Relaxed structures from a DFT study of these cases:
- a single Ir adatom on bare ZrN(100)
- a 2-atom Ir cluster on bare ZrN(100)
- a 3-atom Ir cluster on bare ZrN(100)
- a 4-atom Ir cluster on bare ZrN(100)
- a 5-atom Ir cluster on bare ZrN(100)
- a 6-atom Ir cluster on bare ZrN(100)

They can include metastable forms and reference structures, such as a clean host or a free molecule. Learned potentials proposed many of the starting structures, and made any amorphous part.

A slab (Ir6N52Zr52, net moment 1.1 μB), relaxed in PBEsol with the first 52 atoms held:
110
Lattice="11.6696 0 0 0 11.6696 0 0 0 25.4" pbc="T T F"
N 0 0 2
Zr 2.244 0.449 2
N 4.488 0.898 2
Zr 6.732 1.346 2
N 8.977 1.795 2
Zr 11.221 2.244 2
N 1.795 2.693 2
Zr 4.04 3.142 2
N 6.284 3.591 2
Zr 8.528 4.04 2
N 10.772 4.488 2
Zr 1.346 4.937 2
N 3.591 5.386 2
Zr 5.835 5.835 2
N 8.079 6.284 2
Zr 10.323 6.732 2
N 0.898 7.181 2
Zr 3.142 7.63 2
N 5.386 8.079 2
Zr 7.63 8.528 2
N 9.874 8.977 2
Zr 0.449 9.425 2
N 2.693 9.874 2
Zr 4.937 10.323 2
N 7.181 10.772 2
Zr 9.425 11.221 2
Zr 0 0 4.289
N 2.244 0.449 4.289
Zr 4.488 0.898 4.289
N 6.732 1.346 4.289
Zr 8.977 1.795 4.289
N 11.221 2.244 4.289
Zr 1.795 2.693 4.289
N 4.04 3.142 4.289
Zr 6.284 3.591 4.289
N 8.528 4.04 4.289
Zr 10.772 4.488 4.289
N 1.346 4.937 4.289
Zr 3.591 5.386 4.289
N 5.835 5.835 4.289
Zr 8.079 6.284 4.289
N 10.323 6.732 4.289
Zr 0.898 7.181 4.289
N 3.142 7.63 4.289
Zr 5.386 8.079 4.289
N 7.63 8.528 4.289
Zr 9.874 8.977 4.289
N 0.449 9.425 4.289
Zr 2.693 9.874 4.289
N 4.937 10.323 4.289
Zr 7.181 10.772 4.289
N 9.425 11.221 4.289
Zr 6.728 1.351 6.548
Zr 11.222 2.248 6.548
Zr 4.052 3.14 6.548
Zr 8.523 4.07 6.511
Zr 1.326 4.926 6.536
Zr 4.959 10.331 6.548
Zr 2.233 0.454 6.554
N 4.476 0.892 6.631
N 8.974 1.8 6.561
N 1.806 2.696 6.631
N 6.277 3.599 6.607
N 10.774 4.502 6.608
N 3.597 5.383 6.611
Zr 5.884 5.819 6.554
Zr 10.29 6.712 6.567
N 0.888 7.181 6.611
Zr 3.15 7.631 6.559
N 5.398 8.073 6.61
Zr 7.644 8.497 6.587
Zr 0.433 9.433 6.553
N 2.695 9.879 6.595
N 7.185 10.755 6.646
Zr 9.416 11.218 6.606
N 11.666 11.661 6.643
N 8.081 6.284 6.652
N 9.873 8.967 6.655
N 6.676 1.32 8.627
N 11.278 2.241 8.625
N 8.533 4.015 8.595
Zr 3.584 5.407 8.74
Zr 0.924 7.193 8.743
Zr 2.705 9.848 8.732
N 9.432 11.158 8.744
N 2.265 0.428 8.84
Zr 8.958 1.886 8.827
N 3.998 3.156 8.809
N 1.379 4.963 8.801
N 5.808 5.864 8.815
N 10.346 6.777 8.829
Zr 5.385 8.057 8.751
N 4.934 10.292 8.835
Zr 4.473 0.89 8.855
Zr 1.798 2.712 8.854
N 3.149 7.621 8.888
N 7.623 8.485 8.867
Zr 9.867 8.957 8.851
N 0.46 9.421 8.854
Zr 7.164 10.759 8.941
Zr 0.016 11.656 8.934
Zr 6.262 3.601 9.012
Zr 10.783 4.51 9.011
Zr 8.108 6.098 9.205
Ir 9.317 0.109 10.645
Ir 6.815 1.409 10.559
Ir 11.116 2.283 10.557
Ir 7.164 4.389 11.278
Ir 9.641 4.889 11.279
Ir 8.827 2.526 11.532

A slab (Ir6N52Zr52), relaxed in RPBE with the first 52 atoms held:
110
Lattice="11.6696 0 0 0 11.6696 0 0 0 25.4" pbc="T T F"
N 0 0 2
Zr 2.244 0.449 2
N 4.488 0.898 2
Zr 6.732 1.346 2
N 8.977 1.795 2
Zr 11.221 2.244 2
N 1.795 2.693 2
Zr 4.04 3.142 2
N 6.284 3.591 2
Zr 8.528 4.04 2
N 10.772 4.488 2
Zr 1.346 4.937 2
N 3.591 5.386 2
Zr 5.835 5.835 2
N 8.079 6.284 2
Zr 10.323 6.732 2
N 0.898 7.181 2
Zr 3.142 7.63 2
N 5.386 8.079 2
Zr 7.63 8.528 2
N 9.874 8.977 2
Zr 0.449 9.425 2
N 2.693 9.874 2
Zr 4.937 10.323 2
N 7.181 10.772 2
Zr 9.425 11.221 2
Zr 0 0 4.289
N 2.244 0.449 4.289
Zr 4.488 0.898 4.289
N 6.732 1.346 4.289
Zr 8.977 1.795 4.289
N 11.221 2.244 4.289
Zr 1.795 2.693 4.289
N 4.04 3.142 4.289
Zr 6.284 3.591 4.289
N 8.528 4.04 4.289
Zr 10.772 4.488 4.289
N 1.346 4.937 4.289
Zr 3.591 5.386 4.289
N 5.835 5.835 4.289
Zr 8.079 6.284 4.289
N 10.323 6.732 4.289
Zr 0.898 7.181 4.289
N 3.142 7.63 4.289
Zr 5.386 8.079 4.289
N 7.63 8.528 4.289
Zr 9.874 8.977 4.289
N 0.449 9.425 4.289
Zr 2.693 9.874 4.289
N 4.937 10.323 4.289
Zr 7.181 10.772 4.289
N 9.425 11.221 4.289
Zr 2.242 0.437 6.601
Zr 6.735 1.35 6.612
Zr 11.198 2.23 6.594
N 1.79 2.686 6.648
Zr 4.056 3.138 6.586
Zr 8.512 4.031 6.614
Zr 1.344 4.944 6.629
Zr 5.845 5.838 6.616
Zr 10.312 6.742 6.593
Zr 3.161 7.648 6.598
Zr 7.63 8.524 6.609
Zr 0.454 9.435 6.608
Zr 4.934 10.323 6.611
Zr 9.428 11.216 6.609
N 0.006 0.001 6.7
N 4.476 0.904 6.689
N 8.976 1.801 6.706
N 6.28 3.595 6.722
N 10.757 4.489 6.652
N 3.601 5.391 6.654
N 8.085 6.273 6.706
N 0.902 7.195 6.65
N 5.387 8.071 6.706
N 9.888 8.971 6.708
N 2.69 9.873 6.721
N 7.181 10.771 6.661
N 6.762 1.365 8.736
N 7.643 8.469 8.717
N 4.932 10.288 8.735
N 9.481 11.231 8.716
Zr 1.768 2.734 8.817
Zr 10.8 4.501 8.827
Zr 3.562 5.378 8.829
Zr 0.917 7.152 8.827
N 2.2 0.483 8.921
N 11.221 2.263 8.932
N 3.998 3.162 8.902
N 10.348 6.73 8.933
N 0.484 9.412 8.947
Zr 11.66 0.008 8.985
Zr 4.429 0.932 9.028
Zr 6.276 3.558 9.045
N 8.537 4.054 8.969
N 1.345 4.94 9.029
N 5.822 5.799 8.957
Zr 8.086 6.29 8.993
N 3.145 7.618 8.957
Zr 2.727 9.87 9.043
Zr 7.178 10.773 9.011
Zr 8.973 1.799 9.088
Zr 5.386 8.077 9.085
Zr 9.909 8.954 9.059
Ir 7.634 8.693 10.718
Ir 9.27 11.17 10.716
Ir 6.495 1.273 10.752
Ir 4.915 10.552 10.751
Ir 7.36 10.654 12.233
Ir 5.378 0.291 12.784

A slab (Ir6N52Zr52), relaxed in PBEsol with the first 52 atoms held:
110
Lattice="11.6696 0 0 0 11.6696 0 0 0 25.4" pbc="T T F"
N 0 0 2
Zr 2.244 0.449 2
N 4.488 0.898 2
Zr 6.732 1.346 2
N 8.977 1.795 2
Zr 11.221 2.244 2
N 1.795 2.693 2
Zr 4.04 3.142 2
N 6.284 3.591 2
Zr 8.528 4.04 2
N 10.772 4.488 2
Zr 1.346 4.937 2
N 3.591 5.386 2
Zr 5.835 5.835 2
N 8.079 6.284 2
Zr 10.323 6.732 2
N 0.898 7.181 2
Zr 3.142 7.63 2
N 5.386 8.079 2
Zr 7.63 8.528 2
N 9.874 8.977 2
Zr 0.449 9.425 2
N 2.693 9.874 2
Zr 4.937 10.323 2
N 7.181 10.772 2
Zr 9.425 11.221 2
Zr 0 0 4.289
N 2.244 0.449 4.289
Zr 4.488 0.898 4.289
N 6.732 1.346 4.289
Zr 8.977 1.795 4.289
N 11.221 2.244 4.289
Zr 1.795 2.693 4.289
N 4.04 3.142 4.289
Zr 6.284 3.591 4.289
N 8.528 4.04 4.289
Zr 10.772 4.488 4.289
N 1.346 4.937 4.289
Zr 3.591 5.386 4.289
N 5.835 5.835 4.289
Zr 8.079 6.284 4.289
N 10.323 6.732 4.289
Zr 0.898 7.181 4.289
N 3.142 7.63 4.289
Zr 5.386 8.079 4.289
N 7.63 8.528 4.289
Zr 9.874 8.977 4.289
N 0.449 9.425 4.289
Zr 2.693 9.874 4.289
N 4.937 10.323 4.289
Zr 7.181 10.772 4.289
N 9.425 11.221 4.289
Zr 2.241 0.438 6.546
Zr 11.198 2.23 6.541
Zr 4.055 3.141 6.534
Zr 10.312 6.74 6.539
Zr 3.16 7.648 6.545
N 0.007 0.001 6.635
N 4.473 0.908 6.621
Zr 6.734 1.352 6.553
N 8.978 1.8 6.642
N 1.79 2.689 6.591
Zr 8.513 4.031 6.557
N 10.76 4.488 6.595
Zr 1.344 4.944 6.559
N 3.597 5.392 6.597
Zr 5.844 5.839 6.559
N 8.084 6.272 6.639
N 0.902 7.192 6.593
N 5.385 8.072 6.642
Zr 7.63 8.523 6.553
N 9.888 8.969 6.64
Zr 0.453 9.435 6.551
Zr 4.932 10.325 6.553
N 7.182 10.771 6.591
Zr 9.429 11.215 6.553
N 6.281 3.597 6.654
N 2.689 9.873 6.653
N 6.76 1.37 8.638
N 7.645 8.462 8.627
N 4.927 10.289 8.637
N 9.489 11.231 8.626
Zr 1.77 2.73 8.721
Zr 10.795 4.499 8.729
Zr 3.567 5.38 8.731
Zr 0.915 7.156 8.729
N 2.198 0.486 8.816
N 11.223 2.264 8.827
N 3.994 3.167 8.802
N 5.822 5.801 8.845
N 10.349 6.728 8.828
N 3.143 7.618 8.846
N 0.482 9.411 8.836
Zr 11.663 0.007 8.859
Zr 4.423 0.939 8.902
Zr 8.972 1.796 8.948
Zr 6.279 3.561 8.909
N 8.539 4.054 8.854
N 1.345 4.941 8.895
Zr 8.084 6.286 8.864
Zr 5.386 8.081 8.946
Zr 9.909 8.952 8.925
Zr 2.723 9.87 8.907
Zr 7.171 10.777 8.872
Ir 6.496 1.25 10.596
Ir 7.627 8.734 10.567
Ir 4.938 10.565 10.595
Ir 9.23 11.157 10.566
Ir 7.304 10.69 12.023
Ir 5.359 0.307 12.585
